Relaxed structures from a DFT study of a Mo vacancy near the interface of h-BN on monolayer MoS2

They can include metastable forms and reference structures, such as a clean host or a free molecule. Learned potentials proposed many of the starting structures, and made any amorphous part.

A periodic cell (B126Mo25N126S52, charge +2, net moment 2 μB), relaxed in r2SCAN+rVV10:
329
Lattice="11.4384 0 0 0 19.8119 0 0 0 16.3476" pbc="T T T"
S 4.705 0.271 1.52
S 1.628 1.02 1.52
S 9.973 1.776 1.518
S 6.888 2.547 1.52
S 3.82 3.321 1.52
S 0.733 4.032 1.515
S 9.077 4.797 1.514
S 6.001 5.596 1.518
S 2.913 6.391 1.538
S 8.227 7.869 1.512
S 5.176 8.662 1.521
S 7.347 10.957 1.495
S 4.298 11.733 1.513
S 1.207 12.482 1.511
S 9.55 13.262 1.497
S 6.49 14.004 1.53
S 3.399 14.771 1.519
S 0.316 15.531 1.523
S 8.674 16.298 1.517
S 5.596 17.047 1.52
S 2.513 17.8 1.521
S 10.868 18.562 1.519
S 7.782 19.325 1.52
S 11.286 7.045 1.566
S 2.145 9.442 1.552
S 10.655 9.966 2.029
Mo 11.303 0.519 3.079
Mo 8.215 1.283 3.079
Mo 5.135 2.047 3.079
Mo 2.068 2.793 3.079
Mo 10.408 3.544 3.079
Mo 7.316 4.321 3.079
Mo 4.247 5.101 3.079
Mo 1.145 5.79 3.08
Mo 9.515 6.548 3.079
Mo 6.47 7.363 3.079
Mo 3.431 8.193 3.08
Mo 8.527 9.655 3.079
Mo 5.601 10.454 3.079
Mo 2.563 11.229 3.078
Mo 10.88 12.112 3.078
Mo 7.819 12.713 3.079
Mo 4.722 13.504 3.079
Mo 1.643 14.258 3.079
Mo 9.988 15.031 3.079
Mo 6.923 15.786 3.079
Mo 3.838 16.538 3.079
Mo 0.752 17.3 3.079
Mo 9.11 18.063 3.079
Mo 6.028 18.82 3.079
Mo 2.95 19.572 3.079
S 10.658 9.964 4.124
S 4.705 0.271 4.638
S 1.628 1.019 4.638
S 9.974 1.776 4.64
S 6.888 2.547 4.638
S 3.82 3.321 4.638
S 0.733 4.031 4.643
S 9.077 4.797 4.644
S 6.001 5.596 4.64
S 2.914 6.391 4.621
S 11.286 7.043 4.596
S 8.227 7.868 4.646
S 5.177 8.662 4.636
S 2.146 9.441 4.605
S 4.297 11.732 4.644
S 1.208 12.481 4.645
S 6.49 14.004 4.628
S 3.399 14.77 4.639
S 0.316 15.531 4.635
S 8.674 16.298 4.641
S 5.596 17.047 4.638
S 2.513 17.8 4.637
S 10.868 18.562 4.639
S 7.783 19.325 4.638
S 7.347 10.958 4.663
S 9.55 13.262 4.66
B 5.746 4.246 7.943
N 7.109 4.718 7.939
N 4.656 5.19 7.936
B 7.381 6.133 7.933
B 4.929 6.605 7.933
N 8.743 6.605 7.933
B 2.478 7.077 7.94
N 6.291 7.078 7.926
B 0.028 7.549 7.92
N 3.84 7.55 7.935
N 1.389 8.021 7.919
B 9.014 8.02 7.925
N 10.376 8.493 7.897
N 7.925 8.965 7.947
B 1.662 9.435 7.92
B 10.649 9.908 7.9
N 0.572 10.38 7.896
N 9.559 10.852 7.909
B 0.846 11.796 7.928
B 9.831 12.268 7.941
N 11.193 12.738 7.923
B 0.028 14.155 7.931
N 1.39 14.625 7.937
N 10.376 15.097 7.932
B 1.662 16.041 7.943
B 10.649 16.513 7.939
N 0.573 16.985 7.936
B 4.929 0.002 7.963
N 8.744 0.002 7.987
B 2.478 0.475 8.008
N 6.292 0.474 7.957
B 0.028 0.946 8.04
N 3.84 0.946 7.986
N 1.389 1.418 8.048
B 9.016 1.417 8.011
B 6.564 1.888 7.965
N 10.377 1.889 8.05
B 4.112 2.361 7.985
N 7.927 2.36 7.986
B 1.661 2.832 8.041
N 5.474 2.832 7.956
N 3.022 3.304 8.008
B 10.649 3.303 8.04
N 0.572 3.776 8.044
B 8.198 3.774 7.979
N 9.56 4.246 8.003
B 3.295 4.718 7.974
B 0.845 5.189 7.994
N 2.205 5.662 7.97
B 9.831 5.66 7.965
N 11.193 6.133 7.957
B 6.563 8.493 7.958
B 4.113 8.964 7.963
N 5.475 9.437 7.989
N 3.024 9.908 7.959
B 8.196 10.38 7.964
B 5.747 10.851 8.029
B 3.297 11.323 7.994
N 7.109 11.323 8.026
N 4.658 11.794 8.044
N 2.207 12.266 7.968
B 7.38 12.739 8.029
B 4.93 13.21 8.044
N 8.741 13.21 7.987
B 2.48 13.682 7.976
N 3.841 14.152 8.013
B 9.014 14.626 7.972
B 6.563 15.096 8.015
B 4.113 15.568 7.99
N 7.925 15.568 7.985
N 5.474 16.039 7.995
N 3.024 16.511 7.957
B 8.198 16.984 7.965
B 5.747 17.455 7.967
N 9.56 17.456 7.952
B 3.296 17.928 7.963
N 7.109 17.927 7.958
B 0.845 18.4 7.974
N 4.657 18.399 7.957
N 2.207 18.872 7.98
B 9.833 18.872 7.982
B 7.382 19.342 7.965
N 11.194 19.343 8.004
N 6.291 13.681 8.05
N 2.509 0.433 11.253
B 6.322 0.433 11.253
N 0.058 0.904 11.252
B 3.87 0.904 11.253
B 1.419 1.376 11.253
N 9.045 1.376 11.253
N 6.594 1.848 11.253
B 10.407 1.848 11.252
N 4.143 2.32 11.253
B 7.956 2.319 11.253
N 1.692 2.792 11.253
B 5.505 2.791 11.253
B 3.054 3.263 11.253
N 10.679 3.263 11.252
B 0.603 3.735 11.252
N 8.228 3.735 11.252
N 5.777 4.207 11.253
B 9.59 4.206 11.252
N 3.326 4.679 11.253
B 7.139 4.678 11.253
N 0.875 5.151 11.252
B 4.688 5.15 11.253
B 2.237 5.622 11.253
N 9.862 5.622 11.252
N 7.411 6.094 11.253
B 11.224 6.093 11.252
N 4.96 6.565 11.253
B 8.773 6.565 11.252
N 2.509 7.037 11.253
B 6.322 7.037 11.253
N 0.058 7.509 11.253
B 3.871 7.509 11.253
B 1.42 7.981 11.253
N 9.045 7.98 11.252
N 6.594 8.452 11.253
B 10.407 8.452 11.253
N 4.143 8.924 11.253
B 7.956 8.924 11.253
N 1.692 9.396 11.253
B 5.505 9.396 11.253
B 3.054 9.867 11.253
N 10.679 9.867 11.253
B 0.603 10.339 11.253
N 8.228 10.339 11.253
N 5.777 10.81 11.253
B 9.59 10.811 11.253
N 3.326 11.282 11.254
B 7.139 11.283 11.253
N 0.875 11.754 11.253
B 4.688 11.754 11.253
B 2.237 12.226 11.253
N 9.862 12.226 11.253
N 7.411 12.698 11.253
B 11.224 12.698 11.253
N 4.96 13.169 11.254
B 8.773 13.169 11.253
N 2.509 13.641 11.253
B 6.322 13.641 11.253
N 0.058 14.112 11.253
B 3.87 14.113 11.253
B 1.419 14.584 11.253
N 9.045 14.584 11.253
N 6.594 15.056 11.253
B 10.407 15.056 11.253
N 4.143 15.528 11.253
B 7.956 15.528 11.253
N 1.692 15.999 11.253
B 5.505 16 11.253
B 3.054 16.471 11.253
N 10.679 16.471 11.253
B 0.602 16.943 11.253
N 8.228 16.943 11.253
N 5.777 17.415 11.253
B 9.59 17.415 11.253
N 3.326 17.886 11.253
B 7.139 17.886 11.253
N 0.875 18.358 11.253
B 4.688 18.358 11.253
B 2.236 18.829 11.253
N 9.862 18.829 11.253
N 7.411 19.301 11.253
B 11.224 19.301 11.253
N 4.96 19.773 11.253
B 8.773 19.773 11.253
B 4.93 0.001 14.543
N 8.745 0.001 14.518
B 2.479 0.473 14.498
N 6.293 0.472 14.55
B 0.029 0.944 14.465
N 3.841 0.944 14.52
N 1.39 1.416 14.458
B 9.017 1.415 14.494
B 6.565 1.887 14.541
N 10.378 1.887 14.455
B 4.113 2.359 14.521
N 7.927 2.358 14.519
B 1.662 2.83 14.464
N 3.023 3.302 14.498
B 10.65 3.301 14.465
N 0.573 3.774 14.461
B 8.199 3.773 14.527
N 9.561 4.245 14.502
B 3.296 4.716 14.532
B 0.846 5.187 14.512
N 2.206 5.66 14.536
B 9.832 5.659 14.54
N 11.194 6.131 14.55
B 6.564 8.491 14.548
B 4.114 8.963 14.543
N 5.476 9.435 14.517
N 3.025 9.906 14.547
B 8.197 10.379 14.541
B 5.748 10.85 14.477
B 3.298 11.322 14.512
N 7.109 11.321 14.478
N 4.659 11.792 14.463
N 2.208 12.264 14.537
B 7.381 12.737 14.476
B 4.931 13.208 14.462
N 8.742 13.208 14.519
B 2.481 13.68 14.53
N 6.292 13.679 14.455
N 3.842 14.15 14.493
B 9.015 14.624 14.534
B 6.564 15.094 14.492
B 4.114 15.566 14.516
N 7.926 15.566 14.521
N 5.475 16.037 14.513
N 3.025 16.51 14.549
B 8.199 16.982 14.541
B 5.748 17.453 14.539
B 3.297 17.926 14.544
N 7.109 17.925 14.548
B 0.846 18.399 14.531
N 2.207 18.87 14.527
B 9.834 18.87 14.523
B 7.383 19.341 14.541
N 11.195 19.342 14.501
N 5.475 2.83 14.55
B 5.747 4.245 14.563
N 7.11 4.716 14.568
N 4.657 5.188 14.569
B 7.381 6.131 14.573
B 4.93 6.603 14.573
N 8.743 6.603 14.573
B 2.479 7.075 14.566
N 6.292 7.076 14.579
B 0.029 7.547 14.587
N 3.841 7.548 14.571
N 1.39 8.019 14.588
B 9.015 8.018 14.581
N 10.377 8.491 14.609
N 7.926 8.963 14.559
B 1.663 9.434 14.586
B 10.65 9.906 14.607
N 0.573 10.378 14.61
N 9.559 10.85 14.598
B 0.847 11.794 14.578
B 9.832 12.267 14.565
N 11.194 12.737 14.583
B 0.029 14.153 14.574
N 1.391 14.623 14.569
N 10.377 15.095 14.573
B 1.663 16.039 14.563
B 10.65 16.512 14.566
N 0.574 16.983 14.57
N 9.561 17.454 14.553
N 4.658 18.397 14.55

A periodic cell (B126Mo25N126S52, charge +1, net moment 1 μB), relaxed in r2SCAN+rVV10:
329
Lattice="11.4384 0 0 0 19.8119 0 0 0 16.3476" pbc="T T T"
S 5.699 0.588 1.523
S 2.625 1.334 1.522
S 10.983 2.093 1.521
S 7.905 2.864 1.524
S 4.837 3.625 1.523
S 1.751 4.329 1.522
S 10.106 5.129 1.538
S 7.048 5.923 1.53
S 3.957 6.654 1.505
S 0.869 7.333 1.541
S 6.188 8.956 1.491
S 11.35 10.586 1.536
S 8.305 11.28 1.538
S 5.261 12.048 1.479
S 2.155 12.811 1.497
S 10.49 13.607 1.514
S 7.438 14.338 1.508
S 4.365 15.089 1.518
S 1.286 15.852 1.516
S 9.643 16.617 1.518
S 6.568 17.367 1.518
S 3.492 18.12 1.521
S 0.417 18.88 1.522
S 8.776 19.643 1.521
S 9.295 8.222 1.57
S 2.796 9.649 1.938
Mo 3.941 0.075 3.082
Mo 0.864 0.834 3.082
Mo 9.223 1.597 3.083
Mo 6.146 2.359 3.083
Mo 3.082 3.098 3.083
Mo 11.426 3.85 3.087
Mo 8.342 4.634 3.084
Mo 5.274 5.403 3.081
Mo 2.173 6.105 3.067
Mo 10.586 6.877 3.12
Mo 7.501 7.704 3.088
Mo 4.505 8.38 3.059
Mo 9.654 10.054 3.115
Mo 6.523 10.75 3.066
Mo 3.537 11.645 3.052
Mo 0.351 12.323 3.059
Mo 8.739 13.079 3.076
Mo 5.69 13.817 3.069
Mo 2.596 14.577 3.073
Mo 10.961 15.36 3.077
Mo 7.883 16.102 3.076
Mo 4.812 16.856 3.077
Mo 1.733 17.614 3.08
Mo 10.092 18.38 3.08
Mo 7.017 19.135 3.081
S 2.669 9.616 4.019
S 5.699 0.586 4.641
S 2.625 1.334 4.643
S 10.983 2.088 4.647
S 7.903 2.862 4.643
S 4.836 3.628 4.643
S 1.754 4.345 4.642
S 10.095 5.102 4.648
S 7.041 5.92 4.638
S 3.942 6.671 4.633
S 6.16 8.97 4.646
S 8.272 11.298 4.624
S 5.244 12.037 4.64
S 2.15 12.79 4.625
S 10.497 13.594 4.632
S 7.433 14.335 4.639
S 4.364 15.082 4.628
S 1.287 15.845 4.638
S 9.642 16.612 4.638
S 6.567 17.363 4.638
S 3.493 18.116 4.639
S 0.417 18.877 4.64
S 8.776 19.64 4.642
S 0.849 7.301 4.66
S 9.268 8.22 4.651
S 11.309 10.612 4.659
N 1.097 1.305 7.943
B 1.37 2.72 7.936
N 2.732 3.192 7.935
N 0.28 3.664 7.934
B 3.004 4.607 7.949
N 6 6.966 7.947
B 7.907 10.268 7.948
B 5.455 10.74 7.946
N 6.816 11.211 7.924
B 7.089 12.627 7.923
B 4.638 13.099 7.944
N 8.451 13.098 7.923
N 6 13.571 7.922
N 3.548 14.041 7.948
B 8.723 14.515 7.944
B 2.188 0.362 7.96
N 3.55 0.833 7.979
B 11.173 0.834 7.976
B 8.723 1.305 8.033
B 6.272 1.776 8.031
N 10.084 1.777 7.992
B 3.822 2.248 7.97
N 7.633 2.248 8.029
N 5.183 2.719 7.992
B 10.357 3.191 7.965
B 7.906 3.662 7.99
B 5.455 4.134 7.971
N 9.267 4.135 7.967
N 6.817 4.606 7.966
B 0.553 5.08 7.955
N 4.366 5.079 7.952
N 1.915 5.551 7.959
B 9.541 5.55 7.966
B 7.09 6.021 7.955
N 10.902 6.023 7.973
B 4.638 6.494 7.962
N 8.451 6.494 7.956
B 2.186 6.966 7.989
N 3.548 7.438 7.978
B 11.175 7.438 8.003
N 1.098 7.91 8.02
B 8.725 7.909 7.971
B 6.273 8.381 7.953
N 10.086 8.381 8.002
B 3.821 8.852 7.967
N 7.634 8.853 7.95
B 1.367 9.323 8.008
N 5.182 9.325 7.954
N 2.731 9.796 7.955
B 10.358 9.796 8.004
N 0.281 10.267 8.028
N 9.269 10.739 7.966
B 3.003 11.213 7.972
B 0.552 11.682 8.002
N 4.365 11.683 7.952
N 1.914 12.154 7.992
B 9.541 12.154 7.955
N 10.902 12.626 7.975
B 2.186 13.57 7.969
B 11.174 14.041 7.962
N 1.097 14.513 7.957
B 6.273 14.987 7.95
N 10.085 14.986 7.95
B 3.822 15.458 7.954
N 7.634 15.458 7.96
B 1.37 15.929 7.952
N 5.184 15.93 7.965
N 2.732 16.401 7.95
B 10.357 16.402 7.971
N 0.28 16.873 7.956
B 7.906 16.874 8.007
B 5.456 17.345 8.007
N 9.268 17.345 8.007
B 3.005 17.816 7.97
N 6.817 17.816 8.038
B 0.553 18.288 7.967
N 4.367 18.287 8.003
N 1.915 18.759 7.957
B 9.54 18.76 8.024
N 10.901 19.231 7.99
B 4.639 19.702 8.017
N 6 0.361 8.054
B 7.089 19.231 8.059
N 8.451 19.702 8.057
N 7.091 12.627 11.25
N 4.64 13.098 11.249
B 8.453 13.098 11.25
N 2.189 13.57 11.25
B 6.002 13.57 11.249
B 3.551 14.042 11.249
B 1.1 14.514 11.25
N 8.726 14.513 11.249
N 6.274 14.985 11.248
B 10.087 14.985 11.25
N 3.823 15.457 11.249
B 7.636 15.457 11.249
N 1.372 15.928 11.25
B 5.185 15.929 11.249
B 2.734 16.4 11.25
N 2.189 0.362 11.255
B 6.002 0.362 11.254
B 3.551 0.834 11.255
N 11.176 0.834 11.255
B 1.099 1.305 11.256
N 8.725 1.306 11.256
N 6.274 1.777 11.256
B 10.087 1.777 11.257
N 3.823 2.249 11.257
B 7.636 2.249 11.257
N 1.372 2.721 11.258
B 5.185 2.72 11.257
B 2.734 3.192 11.258
N 10.36 3.192 11.259
B 0.283 3.664 11.259
N 7.908 3.664 11.258
N 5.457 4.136 11.258
B 9.27 4.136 11.259
N 3.006 4.607 11.259
B 6.819 4.607 11.258
N 0.555 5.079 11.26
B 4.368 5.079 11.258
B 1.917 5.551 11.259
N 9.542 5.551 11.26
N 7.091 6.023 11.258
B 10.904 6.023 11.26
N 4.64 6.494 11.258
B 8.453 6.494 11.259
N 2.189 6.966 11.259
B 6.002 6.966 11.257
B 3.551 7.437 11.257
N 11.177 7.438 11.26
B 1.1 7.909 11.259
N 8.725 7.91 11.259
N 6.274 8.381 11.256
B 10.087 8.381 11.259
N 3.823 8.853 11.255
B 7.636 8.853 11.256
N 1.372 9.325 11.257
B 5.185 9.325 11.254
B 2.734 9.796 11.255
N 10.359 9.796 11.257
B 0.283 10.268 11.256
N 7.908 10.268 11.254
N 5.457 10.74 11.251
B 9.27 10.74 11.254
N 3.006 11.211 11.252
B 6.819 11.211 11.251
N 0.555 11.683 11.253
B 4.368 11.683 11.25
B 1.917 12.155 11.251
N 9.542 12.155 11.252
B 10.904 12.627 11.252
N 11.177 14.042 11.25
N 10.36 16.4 11.25
B 0.283 16.872 11.251
N 7.908 16.872 11.25
N 5.457 17.343 11.251
B 9.27 17.344 11.251
N 3.006 17.815 11.251
B 6.819 17.815 11.251
N 0.555 18.287 11.252
B 4.368 18.287 11.252
B 1.917 18.759 11.253
N 9.543 18.759 11.253
N 7.091 19.23 11.253
B 10.904 19.23 11.254
N 4.64 19.702 11.254
B 8.453 19.702 11.254
B 7.093 19.231 14.448
B 2.191 0.362 14.55
N 6.004 0.362 14.456
N 3.554 0.833 14.531
B 11.177 0.834 14.535
B 8.726 1.305 14.48
B 6.276 1.776 14.481
N 10.087 1.777 14.523
B 3.826 2.248 14.542
N 7.637 2.248 14.485
N 5.187 2.719 14.521
B 7.91 3.662 14.528
B 5.459 4.134 14.543
B 2.19 6.966 14.531
N 3.552 7.438 14.534
B 11.179 7.437 14.522
N 1.102 7.91 14.505
B 8.729 7.909 14.548
N 10.09 8.381 14.522
B 3.825 8.852 14.541
B 1.371 9.323 14.51
B 10.362 9.795 14.513
N 0.285 10.267 14.489
N 9.272 10.739 14.541
B 3.006 11.213 14.528
B 0.556 11.682 14.504
N 4.368 11.683 14.543
N 1.918 12.154 14.506
B 9.545 12.154 14.548
N 10.906 12.626 14.53
B 4.641 13.099 14.549
B 2.19 13.57 14.526
N 3.552 14.041 14.546
B 11.178 14.041 14.539
N 1.101 14.513 14.541
B 6.276 14.987 14.544
N 10.089 14.986 14.548
B 3.825 15.458 14.542
N 7.638 15.458 14.537
B 1.374 15.929 14.547
N 5.187 15.93 14.531
N 2.736 16.4 14.549
B 10.36 16.402 14.528
N 0.284 16.873 14.545
B 7.91 16.874 14.493
B 5.46 17.345 14.494
N 9.271 17.345 14.494
B 3.009 17.816 14.533
N 6.821 17.816 14.464
B 0.556 18.288 14.538
N 4.371 18.287 14.501
N 1.919 18.759 14.549
B 9.543 18.76 14.482
N 10.905 19.231 14.517
B 4.643 19.702 14.491
N 8.454 19.703 14.451
N 1.101 1.305 14.57
B 1.374 2.72 14.579
N 2.736 3.191 14.58
B 10.36 3.191 14.553
N 0.284 3.664 14.584
N 9.271 4.135 14.554
B 3.008 4.607 14.567
N 6.82 4.606 14.55
B 0.557 5.079 14.566
N 4.37 5.079 14.561
B 9.544 5.55 14.557
N 1.919 5.551 14.562
B 7.093 6.021 14.562
N 10.906 6.023 14.551
B 4.641 6.494 14.55
N 8.455 6.494 14.565
N 6.003 6.966 14.566
B 6.277 8.381 14.557
N 7.638 8.853 14.561
N 5.186 9.325 14.552
N 2.735 9.796 14.555
B 7.911 10.268 14.558
B 5.459 10.74 14.553
N 6.82 11.211 14.576
B 7.093 12.627 14.574
N 8.455 13.098 14.576
N 6.003 13.571 14.57
B 8.727 14.515 14.553

A periodic cell (B126Mo25N126S52, charge +1, net moment 1 μB), relaxed in r2SCAN+rVV10:
329
Lattice="11.4384 0 0 0 19.8119 0 0 0 16.3476" pbc="T T T"
S 5.738 0.72 1.516
S 2.667 1.471 1.512
S 11.028 2.248 1.52
S 7.937 3 1.51
S 4.869 3.76 1.517
S 1.795 4.501 1.481
S 10.131 5.27 1.48
S 7.066 6.05 1.516
S 4.009 6.818 1.506
S 9.261 8.356 1.497
S 6.222 9.118 1.518
S 11.385 10.7 1.541
S 8.342 11.441 1.518
S 5.307 12.18 1.54
S 10.561 13.713 1.535
S 7.488 14.468 1.522
S 4.399 15.203 1.531
S 1.345 15.959 1.529
S 9.695 16.745 1.521
S 6.609 17.494 1.522
S 3.535 18.247 1.522
S 0.466 19.011 1.519
S 8.821 19.779 1.516
S 3.184 9.889 1.557
S 2.203 12.874 1.58
S 0.983 7.85 1.94
Mo 3.981 0.212 3.077
Mo 0.91 0.977 3.072
Mo 9.26 1.743 3.071
Mo 6.182 2.494 3.073
Mo 3.105 3.244 3.069
Mo 0.036 4.048 3.062
Mo 8.382 4.773 3.067
Mo 5.314 5.543 3.074
Mo 2.309 6.196 3.059
Mo 10.472 7.011 3.054
Mo 7.521 7.836 3.073
Mo 4.481 8.618 3.077
Mo 9.67 10.181 3.058
Mo 6.624 10.901 3.089
Mo 3.592 11.629 3.125
Mo 0.392 12.432 3.126
Mo 8.797 13.207 3.087
Mo 5.74 13.961 3.087
Mo 2.65 14.686 3.099
Mo 11.013 15.488 3.083
Mo 7.934 16.238 3.081
Mo 4.852 16.984 3.084
Mo 1.78 17.743 3.081
Mo 10.14 18.518 3.076
Mo 7.059 19.272 3.076
S 1.008 7.978 4.023
S 5.739 0.724 4.635
S 2.664 1.477 4.635
S 11.028 2.258 4.617
S 7.941 3.004 4.631
S 4.866 3.76 4.628
S 1.788 4.514 4.641
S 10.142 5.282 4.637
S 7.07 6.049 4.629
S 3.996 6.822 4.634
S 9.281 8.361 4.625
S 6.225 9.106 4.644
S 8.367 11.425 4.643
S 7.49 14.473 4.647
S 4.408 15.212 4.649
S 1.337 15.972 4.646
S 9.694 16.753 4.639
S 6.612 17.501 4.639
S 3.535 18.254 4.639
S 0.463 19.02 4.634
S 8.822 19.785 4.633
S 3.239 9.896 4.664
S 11.369 10.733 4.653
S 5.339 12.189 4.655
S 2.208 12.896 4.66
S 10.54 13.741 4.651
B 2.177 0.321 7.947
N 1.087 1.264 7.923
B 1.36 2.679 7.919
N 2.722 3.151 7.919
B 10.346 3.15 7.94
N 0.27 3.624 7.916
N 9.257 4.095 7.941
B 2.994 4.567 7.939
N 6.806 4.566 7.944
B 0.543 5.039 7.939
N 4.355 5.039 7.943
N 1.905 5.511 7.945
B 9.53 5.51 7.945
B 7.078 5.982 7.944
N 10.892 5.983 7.947
N 8.441 6.454 7.941
N 6.806 11.171 7.934
B 7.079 12.587 7.939
N 8.441 13.059 7.938
N 5.989 13.531 7.946
N 5.99 0.321 8.039
N 3.539 0.792 7.962
B 11.163 0.792 7.957
B 8.712 1.264 8.007
B 6.262 1.735 8.006
N 10.073 1.736 7.962
B 3.812 2.207 7.95
N 7.623 2.207 7.997
N 5.173 2.679 7.966
B 7.895 3.622 7.961
B 5.445 4.094 7.951
B 4.627 6.455 7.965
B 2.178 6.926 7.968
N 5.989 6.926 7.953
N 3.538 7.398 7.989
B 11.163 7.398 7.965
N 1.088 7.87 7.953
B 8.713 7.87 7.96
B 6.261 8.342 7.962
N 10.075 8.341 7.98
B 3.81 8.814 8.004
N 7.624 8.812 7.951
B 1.36 9.287 8.011
N 5.171 9.284 7.98
N 2.72 9.756 8.033
B 10.348 9.757 7.993
N 0.27 10.227 8.025
B 7.896 10.228 7.95
B 5.443 10.7 7.965
N 9.258 10.699 7.964
B 2.993 11.171 8.013
B 0.542 11.642 8.009
N 4.354 11.643 7.978
N 1.904 12.114 8.011
B 9.531 12.115 7.96
N 10.892 12.586 7.978
B 4.627 13.058 7.965
B 2.176 13.529 7.981
N 3.538 14.001 7.967
B 11.164 14.002 7.97
N 1.087 14.473 7.964
B 8.713 14.475 7.968
B 6.262 14.946 7.98
N 10.074 14.946 7.969
B 3.812 15.417 7.975
N 7.624 15.418 7.993
B 1.36 15.889 7.962
N 5.173 15.889 7.995
N 2.722 16.36 7.964
B 10.346 16.361 7.988
N 0.27 16.832 7.967
B 7.896 16.833 8.031
B 5.446 17.304 8.027
N 9.257 17.305 8.024
B 2.995 17.775 7.977
B 0.542 18.247 7.967
N 4.356 18.246 8.011
N 1.905 18.718 7.955
B 9.529 18.719 8.023
N 10.89 19.19 7.981
B 4.629 19.661 8.009
N 8.44 19.662 8.045
N 6.807 17.775 8.057
B 7.079 19.19 8.056
N 2.175 0.321 11.249
B 5.988 0.32 11.249
B 3.537 0.792 11.248
N 11.163 0.792 11.247
B 1.086 1.264 11.246
N 8.712 1.264 11.246
N 6.261 1.736 11.246
B 10.073 1.736 11.245
N 3.81 2.208 11.245
B 7.623 2.207 11.245
N 1.359 2.679 11.244
B 5.172 2.679 11.245
B 2.72 3.151 11.244
N 10.346 3.151 11.243
B 0.269 3.622 11.244
N 7.895 3.623 11.244
N 5.444 4.095 11.245
B 9.257 4.094 11.243
N 2.993 4.566 11.245
B 6.806 4.566 11.245
N 0.542 5.038 11.245
B 4.355 5.038 11.246
B 1.904 5.51 11.246
N 9.529 5.51 11.245
N 7.078 5.981 11.246
B 10.891 5.981 11.246
N 4.627 6.453 11.249
B 8.44 6.453 11.247
B 5.989 6.925 11.25
N 4.626 19.661 11.25
B 8.439 19.661 11.25
N 2.176 6.925 11.251
B 3.538 7.397 11.253
N 11.163 7.396 11.251
B 1.086 7.869 11.254
N 8.712 7.868 11.251
N 6.261 8.34 11.254
B 10.073 8.34 11.254
N 3.81 8.812 11.258
B 7.622 8.812 11.255
N 1.359 9.283 11.26
B 5.171 9.284 11.258
B 2.721 9.755 11.261
N 10.346 9.755 11.259
B 0.269 10.227 11.261
N 7.895 10.227 11.259
N 5.444 10.698 11.262
B 9.257 10.699 11.26
N 2.993 11.17 11.265
B 6.805 11.17 11.261
N 0.541 11.642 11.265
B 4.354 11.642 11.264
B 1.903 12.114 11.266
N 9.529 12.113 11.263
N 7.078 12.585 11.263
B 10.891 12.585 11.264
N 4.627 13.057 11.265
B 8.44 13.057 11.263
N 2.176 13.529 11.266
B 5.988 13.529 11.264
B 3.537 14.001 11.265
N 11.163 14 11.264
B 1.086 14.472 11.264
N 8.712 14.472 11.262
N 6.261 14.944 11.262
B 10.074 14.944 11.262
N 3.81 15.415 11.262
B 7.622 15.415 11.261
N 1.359 15.887 11.261
B 5.171 15.887 11.26
B 2.72 16.359 11.26
N 10.346 16.359 11.259
B 0.269 16.83 11.258
N 7.895 16.83 11.257
N 5.443 17.302 11.257
B 9.257 17.302 11.256
N 2.992 17.774 11.256
B 6.805 17.774 11.255
N 0.542 18.246 11.254
B 4.354 18.245 11.254
B 1.903 18.717 11.253
N 9.529 18.717 11.252
N 7.078 19.189 11.251
B 10.891 19.189 11.251
B 7.077 19.187 14.445
B 2.175 0.318 14.55
N 5.987 0.318 14.458
N 3.537 0.789 14.531
B 11.161 0.79 14.537
B 8.71 1.261 14.484
B 6.26 1.732 14.485
N 10.071 1.733 14.525
B 3.809 2.204 14.539
N 7.621 2.204 14.491
N 5.17 2.676 14.523
B 10.344 3.148 14.544
B 7.893 3.619 14.524
B 5.442 4.091 14.537
N 9.255 4.092 14.541
B 2.992 4.563 14.549
N 6.804 4.563 14.543
B 0.541 5.035 14.547
N 4.353 5.036 14.546
N 1.902 5.508 14.543
B 9.527 5.506 14.54
B 7.076 5.979 14.546
N 10.89 5.979 14.54
B 4.625 6.452 14.531
N 8.439 6.451 14.549
B 2.176 6.923 14.531
N 5.987 6.923 14.544
N 3.536 7.395 14.513
B 11.161 7.395 14.532
B 8.711 7.866 14.538
B 6.259 8.339 14.544
N 10.073 8.338 14.521
B 3.808 8.811 14.513
B 1.358 9.284 14.513
N 5.169 9.282 14.538
N 2.718 9.753 14.499
B 10.345 9.754 14.524
N 0.268 10.224 14.505
B 2.99 11.169 14.523
B 0.54 11.64 14.525
N 1.901 12.111 14.53
B 6.26 14.943 14.545
N 7.622 15.415 14.529
N 5.171 15.886 14.528
B 10.344 16.359 14.531
B 7.894 16.83 14.484
B 5.444 17.301 14.487
N 9.255 17.302 14.488
B 2.993 17.772 14.534
N 6.805 17.772 14.454
B 0.54 18.244 14.541
N 4.354 18.244 14.497
B 9.527 18.716 14.481
N 10.888 19.188 14.52
B 4.627 19.658 14.49
N 8.438 19.659 14.453
N 1.085 1.262 14.568
B 1.358 2.676 14.568
N 2.72 3.149 14.567
N 0.268 3.621 14.567
N 1.085 7.866 14.555
N 7.621 8.809 14.555
B 7.894 10.225 14.566
B 5.441 10.697 14.559
N 9.256 10.696 14.558
N 6.804 11.168 14.588
N 4.352 11.64 14.553
B 9.528 12.112 14.565
B 7.077 12.584 14.586
N 10.89 12.583 14.552
B 4.625 13.055 14.568
N 8.439 13.056 14.586
B 2.174 13.526 14.556
N 5.987 13.528 14.583
N 3.536 13.999 14.568
B 11.162 13.999 14.559
N 1.085 14.47 14.568
B 8.711 14.472 14.556
N 10.072 14.943 14.557
B 3.809 15.414 14.552
B 1.358 15.886 14.562
N 2.72 16.357 14.557
N 0.268 16.83 14.552
N 1.903 18.715 14.55
